Relaxed structures from a DFT study of La on B's site in Al7BN8 (Cm)

They can include metastable forms and reference structures, such as a clean host or a free molecule. Learned potentials proposed many of the starting structures, and made any amorphous part.

A periodic cell (Al42B5LaN48, charge +1, net moment 1 μB), relaxed in HSE06:
96
Lattice="9.7657 0 0.0055 4.8829 -9.1373 0.0027 -0.0177 0 -10.5579" pbc="T T T"
Al 0.024 -0.002 -10.551
Al 5.007 -0.002 -10.554
Al 5.024 -6.077 -10.547
N 12.924 -6.103 -10.543
Al 9.909 -3.064 -10.544
N 8.043 -3.04 -10.545
N 3.115 -0.002 -10.484
Al 7.398 -7.517 -9.765
Al 2.519 -1.628 -9.771
N 10.416 -7.588 -9.711
Al 12.254 -7.599 -9.719
N 5.535 -1.552 -9.719
Al 7.372 -1.543 -9.724
N 5.505 -7.634 -9.608
Al 2.502 -4.637 -9.644
N 10.383 -4.599 -9.615
N 5.499 -4.542 -9.618
Al 7.385 -4.506 -9.638
N 10.391 -1.507 -9.604
N 8.121 -7.219 -8.09
N 3.252 -1.94 -8.1
Al 4.756 -7.495 -7.915
Al 9.948 -7.503 -7.932
Al 4.945 -4.59 -7.851
Al 5.077 -1.644 -7.938
Al 9.633 -1.644 -7.913
N 12.654 -7.498 -7.814
N 3.038 -4.835 -7.786
Al 9.831 -4.552 -7.848
N 7.925 -4.315 -7.781
N 7.766 -1.64 -7.82
La 2.52 -0.016 -7.08
N 5.551 -6.125 -7.002
B 12.204 -6.089 -6.99
N 10.615 -6.044 -6.978
Al 7.396 -5.933 -7.01
Al 2.515 -3.217 -7.015
N 5.736 -3.101 -6.98
B 7.32 -3.06 -6.988
N 10.436 -3.011 -7.001
N 0.142 0.001 -7.004
N 5.343 -0.004 -6.999
Al 7.275 -0.001 -6.974
N 12.769 -6.105 -5.401
N 7.887 -3.037 -5.405
Al 4.895 -6.1 -5.273
N 7.999 -6.112 -5.266
N 3.116 -3.028 -5.271
Al 9.779 -3.04 -5.271
Al 9.885 -6.086 -5.247
Al 5.003 -3.056 -5.249
N 7.871 -0.003 -5.224
Al 4.954 -0.002 -5.13
Al 9.717 -0.001 -5.112
N 3.12 -0.002 -4.873
Al 2.507 -4.551 -4.378
N 5.508 -4.604 -4.368
Al 7.39 -4.591 -4.374
N 10.391 -4.537 -4.366
N 5.49 -7.603 -4.343
N 10.406 -7.587 -4.317
Al 12.252 -7.603 -4.324
N 5.524 -1.554 -4.32
Al 7.369 -1.539 -4.327
N 10.374 -1.536 -4.343
Al 7.387 -7.536 -4.217
Al 2.505 -1.605 -4.218
Al 4.973 -4.566 -2.591
Al 9.856 -4.575 -2.588
N 3.058 -4.46 -2.553
Al 4.972 -1.557 -2.551
N 12.823 -7.755 -2.503
Al 4.968 -7.621 -2.546
Al 9.854 -7.583 -2.548
N 7.941 -4.683 -2.55
Al 9.852 -1.52 -2.545
N 7.942 -1.389 -2.506
N 7.937 -7.427 -2.425
N 3.054 -1.716 -2.428
N 5.724 -6.084 -1.738
B 7.375 -6.054 -1.717
N 10.457 -6.069 -1.712
Al 12.291 -6.086 -1.707
B 2.492 -3.091 -1.721
N 5.574 -3.071 -1.715
Al 7.409 -3.057 -1.71
N 10.608 -3.056 -1.735
N 0.696 -0.002 -1.709
Al 2.534 -0.002 -1.69
N 5.721 -0.001 -1.749
B 7.366 -0.002 -1.734
N 7.876 -6.004 -0.197
N 2.993 -3.14 -0.204
N 7.914 -0.002 -0.146
Al 9.776 -6.072 -0.011
Al 4.893 -3.07 -0.014

A periodic cell (Al42B5LaN48), relaxed in DD-RSH-CAM:
96
Lattice="9.7657 0 0.0055 4.8829 -9.1373 0.0027 -0.0177 0 -10.5579" pbc="T T T"
Al 5.014 -6.081 -10.541
N 12.914 -6.095 -10.542
Al 9.897 -3.059 -10.538
N 8.031 -3.046 -10.545
Al 0.025 -0.002 -10.545
N 3.114 -0.001 -10.486
Al 5.008 -0.002 -10.549
Al 7.393 -7.515 -9.758
Al 2.511 -1.625 -9.76
N 10.421 -7.589 -9.716
Al 12.259 -7.59 -9.703
N 5.538 -1.552 -9.72
Al 7.375 -1.55 -9.707
N 5.5 -7.628 -9.612
Al 2.494 -4.631 -9.64
N 10.376 -4.597 -9.618
N 5.494 -4.544 -9.621
Al 7.378 -4.51 -9.636
N 10.384 -1.512 -9.609
N 8.145 -7.191 -8.107
N 3.263 -1.947 -8.108
Al 4.767 -7.557 -7.879
Al 9.971 -7.503 -7.93
Al 4.939 -4.599 -7.851
Al 5.089 -1.638 -7.932
Al 9.65 -1.584 -7.877
N 12.654 -7.473 -7.822
N 3.032 -4.821 -7.788
Al 9.823 -4.542 -7.847
N 7.917 -4.319 -7.783
N 7.771 -1.666 -7.825
La 7.434 -9.136 -7.057
N 5.548 -6.128 -7.006
B 12.2 -6.091 -7.005
N 10.609 -6.036 -6.976
Al 7.393 -5.933 -7.017
Al 2.511 -3.207 -7.02
N 5.727 -3.106 -6.98
B 7.317 -3.049 -7.007
N 10.432 -3.012 -7.005
N 0.222 -0.002 -7.015
N 5.392 -0.002 -6.993
Al 7.357 -0.001 -6.966
N 12.769 -6.102 -5.395
N 7.887 -3.037 -5.398
Al 4.896 -6.109 -5.279
N 7.994 -6.115 -5.266
Al 5.001 -3.06 -5.25
N 3.112 -3.026 -5.27
Al 9.78 -3.031 -5.276
Al 9.883 -6.082 -5.247
N 7.852 -0.002 -5.185
Al 9.703 -0.002 -5.191
Al 4.986 -0.002 -5.126
N 3.157 -0.001 -4.831
N 5.504 -4.608 -4.367
Al 7.385 -4.591 -4.379
Al 2.503 -4.549 -4.382
N 10.387 -4.532 -4.364
N 5.486 -7.614 -4.348
N 10.407 -7.574 -4.309
Al 12.251 -7.606 -4.318
N 5.525 -1.566 -4.312
Al 7.368 -1.534 -4.321
N 10.37 -1.526 -4.346
Al 7.383 -7.543 -4.213
Al 2.501 -1.597 -4.216
Al 4.965 -7.627 -2.557
N 7.936 -4.678 -2.552
Al 4.97 -4.568 -2.59
Al 9.853 -4.573 -2.588
N 3.054 -4.462 -2.555
Al 4.967 -1.561 -2.552
Al 9.849 -1.514 -2.554
N 12.821 -7.746 -2.492
Al 9.849 -7.58 -2.548
N 7.939 -1.394 -2.495
N 7.931 -7.424 -2.422
N 3.049 -1.716 -2.425
N 5.716 -6.086 -1.736
B 7.368 -6.054 -1.711
N 10.45 -6.067 -1.709
Al 12.285 -6.085 -1.702
B 2.485 -3.086 -1.714
N 5.568 -3.073 -1.712
Al 7.402 -3.055 -1.705
N 10.599 -3.055 -1.733
N 0.692 -0.001 -1.707
Al 2.528 -0.001 -1.688
N 5.715 -0.001 -1.747
B 7.363 -0.002 -1.721
N 7.873 -6.006 -0.196
N 2.991 -3.135 -0.199
N 7.914 -0.002 -0.135
Al 9.772 -6.074 -0.005
Al 4.89 -3.068 -0.009

A periodic cell (Al42B5LaN48, charge -1, net moment 1 μB), relaxed in DD-RSH-CAM:
96
Lattice="9.7657 0 0.0055 4.8829 -9.1373 0.0027 -0.0177 0 -10.5579" pbc="T T T"
Al 9.878 -9.132 -10.548
Al 5.003 -6.09 -10.544
N 12.902 -6.09 -10.537
Al 0.017 -0.005 -10.549
N 3.103 -0.008 -10.477
Al 2.51 -1.63 -9.756
N 10.409 -7.584 -9.707
Al 12.248 -7.581 -9.689
Al 7.386 -7.529 -9.736
Al 7.377 -4.51 -9.675
N 5.533 -1.55 -9.733
Al 7.375 -1.549 -9.742
N 5.492 -7.632 -9.609
Al 2.494 -4.623 -9.641
N 10.378 -4.592 -9.621
N 5.491 -4.548 -9.635
N 10.382 -1.517 -9.612
N 8.132 -7.226 -8.076
N 3.26 -1.947 -8.105
Al 4.764 -7.557 -7.879
Al 9.961 -7.512 -7.92
Al 4.94 -4.601 -7.863
Al 9.82 -4.539 -7.852
N 7.767 -1.663 -7.867
Al 5.09 -1.64 -7.944
Al 9.641 -1.593 -7.883
N 12.652 -7.468 -7.811
N 3.031 -4.822 -7.789
N 7.914 -4.335 -7.831
N 5.548 -6.127 -7.01
B 12.2 -6.096 -7.008
N 10.605 -6.039 -6.979
Al 7.396 -5.929 -7.012
Al 2.509 -3.21 -7.014
N 5.719 -3.112 -7.005
B 7.322 -3.056 -7.044
N 10.43 -3.014 -6.998
N 0.201 -0.005 -7.019
La 2.532 -0.021 -7.026
N 5.395 -0.011 -6.994
Al 7.365 -0.017 -6.965
N 7.872 -3.038 -5.525
N 12.777 -6.105 -5.394
Al 4.907 -6.105 -5.276
N 7.994 -6.094 -5.257
Al 5.02 -3.061 -5.258
N 3.123 -3.025 -5.269
Al 9.751 -3.03 -5.255
Al 9.883 -6.08 -5.246
N 7.846 -0.024 -5.174
Al 9.694 -0.002 -5.189
Al 5.009 -0.009 -5.119
N 8.06 -9.134 -4.816
N 5.49 -7.616 -4.35
Al 2.51 -4.55 -4.378
N 5.518 -4.607 -4.371
N 10.399 -4.539 -4.371
N 10.387 -1.512 -4.361
N 10.411 -7.572 -4.309
Al 12.254 -7.613 -4.314
Al 7.417 -4.533 -4.346
N 5.543 -1.574 -4.313
Al 7.405 -1.598 -4.285
Al 7.391 -7.534 -4.206
Al 2.511 -1.595 -4.209
Al 4.958 -7.638 -2.555
Al 4.991 -4.574 -2.592
N 3.068 -4.452 -2.553
Al 9.81 -4.545 -2.601
Al 4.988 -1.555 -2.553
Al 9.802 -1.541 -2.572
N 12.816 -7.707 -2.491
Al 9.841 -7.57 -2.546
N 7.903 -4.808 -2.497
N 7.926 -7.461 -2.411
N 3.063 -1.72 -2.422
N 7.906 -1.261 -2.436
Al 7.444 -3.052 -1.807
N 10.578 -9.115 -1.736
B 12.245 -9.101 -1.708
N 5.7 -6.109 -1.728
B 7.37 -6.09 -1.702
Al 12.279 -6.062 -1.705
N 10.443 -6.048 -1.715
B 2.496 -3.082 -1.715
N 5.59 -3.074 -1.726
N 10.622 -3.054 -1.729
N 0.683 -0.02 -1.713
Al 2.52 -0.02 -1.684
N 7.87 -6.035 -0.173
N 3.005 -3.132 -0.197
N 12.791 -9.109 -0.11
Al 9.768 -6.07 -0.011
Al 4.904 -3.068 -0.028
Al 9.911 -3.059 0.006
N 8.047 -3.045 -0.036

A periodic cell (Al42B5LaN48, charge -2), relaxed in DD-RSH-CAM:
96
Lattice="9.7657 0 0.0055 4.8829 -9.1373 0.0027 -0.0177 0 -10.5579" pbc="T T T"
Al 0.002 -0.005 -10.551
Al 9.859 -9.122 -10.544
Al 4.985 -6.095 -10.542
N 12.883 -6.082 -10.527
N 3.085 -0.01 -10.465
Al 7.365 -1.546 -9.776
N 10.389 -7.577 -9.692
Al 12.23 -7.57 -9.671
Al 7.372 -7.539 -9.708
Al 7.368 -4.507 -9.707
Al 2.499 -1.631 -9.748
N 5.52 -1.545 -9.74
N 5.477 -7.633 -9.6
Al 2.485 -4.612 -9.637
N 10.371 -4.585 -9.62
N 5.479 -4.549 -9.643
N 10.372 -1.518 -9.611
N 3.248 -1.944 -8.098
N 8.111 -7.247 -8.042
Al 5.082 -1.637 -7.95
Al 4.752 -7.556 -7.871
Al 9.944 -7.516 -7.904
Al 4.932 -4.6 -7.869
Al 9.808 -4.533 -7.851
N 7.904 -4.346 -7.87
N 7.755 -1.656 -7.905
Al 9.625 -1.597 -7.885
N 12.641 -7.464 -7.797
N 3.022 -4.818 -7.785
B 7.317 -3.058 -7.079
N 5.54 -6.123 -7.008
B 12.193 -6.096 -6.999
N 10.593 -6.036 -6.975
Al 7.391 -5.918 -6.998
Al 2.498 -3.209 -7.004
N 5.703 -3.113 -7.025
N 10.42 -3.011 -6.99
N 0.178 -0.006 -7.016
La 2.513 -0.04 -6.994
N 5.392 -0.015 -6.989
Al 7.367 -0.03 -6.956
N 7.851 -3.031 -5.622
N 12.775 -6.104 -5.39
Al 4.91 -6.095 -5.268
Al 5.031 -3.057 -5.26
N 3.125 -3.018 -5.266
N 7.988 -6.066 -5.24
Al 9.872 -6.071 -5.237
Al 9.71 -3.025 -5.23
N 7.833 -0.042 -5.158
Al 9.677 -0.002 -5.181
Al 5.02 -0.011 -5.109
N 8.068 -9.124 -4.803
N 5.519 -4.6 -4.37
Al 2.509 -4.545 -4.37
N 10.405 -4.539 -4.371
N 10.398 -1.499 -4.37
N 5.485 -7.614 -4.349
N 10.405 -7.565 -4.304
Al 12.248 -7.618 -4.307
Al 7.442 -4.453 -4.297
N 5.545 -1.575 -4.31
Al 7.389 -7.516 -4.194
Al 7.43 -1.667 -4.241
Al 2.513 -1.589 -4.198
Al 5.004 -4.576 -2.589
Al 9.755 -4.513 -2.61
Al 9.743 -1.568 -2.588
N 12.803 -7.668 -2.485
Al 4.941 -7.647 -2.55
Al 9.824 -7.556 -2.54
N 3.074 -4.443 -2.547
Al 5.003 -1.547 -2.548
N 7.913 -7.493 -2.397
N 7.868 -4.898 -2.449
N 3.069 -1.718 -2.414
N 7.87 -1.168 -2.393
Al 7.472 -3.052 -1.907
N 10.556 -9.088 -1.723
B 12.23 -9.059 -1.695
N 5.678 -6.13 -1.716
B 7.36 -6.127 -1.684
N 10.425 -6.028 -1.715
Al 12.262 -6.037 -1.702
B 2.494 -3.077 -1.712
N 5.598 -3.072 -1.731
N 10.634 -3.05 -1.725
N 0.664 -0.036 -1.715
Al 2.501 -0.037 -1.678
N 3.006 -3.128 -0.19
N 12.778 -9.08 -0.086
N 7.859 -6.061 -0.147
N 8.04 -3.044 -0.075
Al 9.756 -6.064 -0.011
Al 4.906 -3.066 -0.042
Al 9.9 -3.056 -0.005

A periodic cell (Al42B5LaN48, charge +1, net moment 1 μB), relaxed in DD-RSH-CAM:
96
Lattice="9.7657 0 0.0055 4.8829 -9.1373 0.0027 -0.0177 0 -10.5579" pbc="T T T"
Al 5.007 -0.002 -10.553
Al 5.02 -6.076 -10.547
N 12.92 -6.104 -10.541
Al 9.903 -3.065 -10.544
N 8.037 -3.037 -10.544
Al 0.022 -0.002 -10.548
N 3.114 -0.002 -10.48
Al 7.399 -7.513 -9.763
Al 2.518 -1.628 -9.767
N 10.415 -7.588 -9.712
Al 12.251 -7.599 -9.717
N 5.533 -1.552 -9.716
Al 7.368 -1.542 -9.721
N 5.505 -7.631 -9.608
Al 2.498 -4.638 -9.645
N 10.38 -4.597 -9.615
N 5.497 -4.543 -9.618
Al 7.381 -4.504 -9.641
N 10.388 -1.509 -9.604
N 8.126 -7.21 -8.093
N 3.248 -1.935 -8.097
Al 4.751 -7.485 -7.918
Al 9.952 -7.496 -7.935
Al 4.948 -4.59 -7.85
Al 9.63 -1.654 -7.916
Al 5.073 -1.647 -7.939
N 12.657 -7.503 -7.815
N 3.039 -4.829 -7.787
Al 9.832 -4.551 -7.847
N 7.924 -4.314 -7.783
N 7.77 -1.638 -7.819
La 2.525 -0.002 -7.064
N 5.553 -6.125 -7.001
B 12.202 -6.082 -6.988
N 10.616 -6.043 -6.976
Al 7.399 -5.928 -7.01
Al 2.517 -3.214 -7.013
N 5.733 -3.1 -6.98
B 7.319 -3.058 -6.991
N 10.437 -3.013 -6.999
N 0.147 -0.001 -7.003
N 5.342 -0.003 -6.996
Al 7.272 -0.002 -6.974
N 12.772 -6.101 -5.398
N 7.889 -3.039 -5.4
Al 4.897 -6.101 -5.272
N 8 -6.112 -5.265
N 3.118 -3.028 -5.268
Al 9.78 -3.038 -5.269
Al 9.887 -6.083 -5.244
Al 5.005 -3.058 -5.247
N 7.876 -0.002 -5.227
Al 4.959 -0.001 -5.12
Al 9.715 -0.001 -5.1
N 3.128 -0.001 -4.858
N 5.51 -4.606 -4.367
Al 7.39 -4.591 -4.372
Al 2.507 -4.549 -4.375
N 10.392 -4.534 -4.364
N 5.494 -7.604 -4.34
N 10.409 -7.585 -4.315
Al 12.252 -7.604 -4.327
N 5.526 -1.556 -4.318
Al 7.37 -1.537 -4.329
N 10.377 -1.535 -4.338
Al 7.392 -7.536 -4.21
Al 2.509 -1.605 -4.212
Al 4.976 -4.566 -2.59
Al 9.858 -4.575 -2.587
N 3.061 -4.461 -2.552
N 12.825 -7.751 -2.506
Al 4.97 -7.621 -2.543
Al 9.858 -7.581 -2.546
N 7.943 -4.68 -2.548
Al 4.975 -1.56 -2.549
Al 9.854 -1.52 -2.541
N 7.944 -1.39 -2.508
N 7.939 -7.428 -2.422
N 3.056 -1.713 -2.425
N 5.723 -6.084 -1.734
B 7.377 -6.055 -1.711
N 10.459 -6.068 -1.712
Al 12.292 -6.085 -1.706
B 2.493 -3.086 -1.714
N 5.576 -3.072 -1.715
Al 7.409 -3.056 -1.709
N 10.606 -3.056 -1.731
N 0.695 -0.001 -1.704
Al 2.532 -0.002 -1.684
N 5.72 -0.001 -1.747
B 7.366 -0.002 -1.732
N 7.879 -6.005 -0.194
N 2.996 -3.137 -0.197
N 7.914 -0.002 -0.143
Al 9.778 -6.071 -0.012
Al 4.896 -3.07 -0.015

A periodic cell (Al42B5LaN48, charge +2), relaxed in DD-RSH-CAM:
96
Lattice="9.7657 0 0.0055 4.8829 -9.1373 0.0027 -0.0177 0 -10.5579" pbc="T T T"
Al 4.899 -9.122 -10.54
Al 9.892 -9.128 -10.544
Al 5.011 -6.072 -10.539
N 12.911 -6.101 -10.542
Al 9.899 -3.056 -10.539
N 8.04 -3.033 -10.538
N 3.114 -0.003 -10.467
Al 2.505 -1.636 -9.833
N 10.386 -7.577 -9.681
Al 12.243 -7.584 -9.7
Al 7.371 -7.525 -9.747
Al 2.495 -4.64 -9.656
N 5.546 -1.547 -9.72
Al 7.385 -1.531 -9.732
N 5.494 -7.622 -9.6
N 10.381 -4.584 -9.612
N 5.495 -4.536 -9.615
Al 7.379 -4.496 -9.633
N 10.4 -1.498 -9.592
N 3.315 -2.05 -8.157
N 8.063 -7.296 -8.013
Al 4.775 -7.498 -7.886
Al 9.942 -7.52 -7.896
Al 4.954 -4.591 -7.851
Al 5.172 -1.651 -7.938
Al 9.646 -1.599 -7.894
N 12.66 -7.478 -7.805
N 3.039 -4.843 -7.801
Al 9.829 -4.535 -7.847
N 7.928 -4.33 -7.77
N 7.774 -1.63 -7.806
La 2.54 -0.206 -7.161
N 5.141 -9.087 -6.986
Al 12.2 -9.12 -6.951
N 5.54 -6.103 -6.985
B 12.193 -6.096 -6.986
N 10.595 -6.039 -6.971
Al 7.379 -5.938 -6.972
Al 2.501 -3.273 -6.991
N 5.744 -3.105 -6.97
B 7.335 -3.074 -6.968
N 10.442 -2.99 -6.999
N 5.366 -0.019 -7.002
N 12.754 -6.088 -5.396
N 7.882 -3.028 -5.391
Al 4.884 -6.086 -5.261
N 3.114 -3.007 -5.279
Al 9.772 -3.018 -5.26
N 12.754 -9.125 -5.202
N 7.995 -6.086 -5.244
Al 9.877 -6.062 -5.229
Al 5.005 -3.045 -5.238
Al 9.835 -9.117 -5.144
Al 14.606 -9.108 -5.13
N 7.969 -9.107 -4.943
N 5.502 -4.588 -4.359
Al 7.383 -4.577 -4.353
Al 2.502 -4.535 -4.368
N 10.391 -4.512 -4.359
N 5.48 -7.581 -4.329
N 10.393 -7.575 -4.317
Al 12.243 -7.597 -4.317
N 5.503 -1.529 -4.322
Al 7.361 -1.513 -4.32
N 10.37 -1.512 -4.343
Al 7.37 -7.513 -4.222
Al 2.486 -1.584 -4.226
Al 4.973 -4.556 -2.582
Al 9.854 -4.563 -2.58
N 3.057 -4.45 -2.551
N 12.815 -7.742 -2.496
Al 4.961 -7.611 -2.539
Al 9.85 -7.569 -2.545
N 7.938 -4.676 -2.529
Al 4.975 -1.542 -2.547
Al 9.844 -1.5 -2.546
N 7.935 -1.38 -2.499
N 7.932 -7.425 -2.422
N 3.053 -1.688 -2.436
N 5.573 -9.128 -1.693
Al 7.407 -9.12 -1.68
N 10.595 -9.122 -1.736
B 12.244 -9.12 -1.726
N 5.717 -6.075 -1.723
B 7.369 -6.053 -1.703
N 10.45 -6.058 -1.706
Al 12.283 -6.079 -1.704
B 2.48 -3.075 -1.732
N 5.573 -3.057 -1.717
Al 7.405 -3.046 -1.704
N 10.606 -3.038 -1.729
N 7.879 -6.01 -0.164
N 3.009 -3.145 -0.214
N 12.79 -9.123 -0.132
Al 9.776 -6.06 -0.007
Al 4.909 -3.068 -0.019
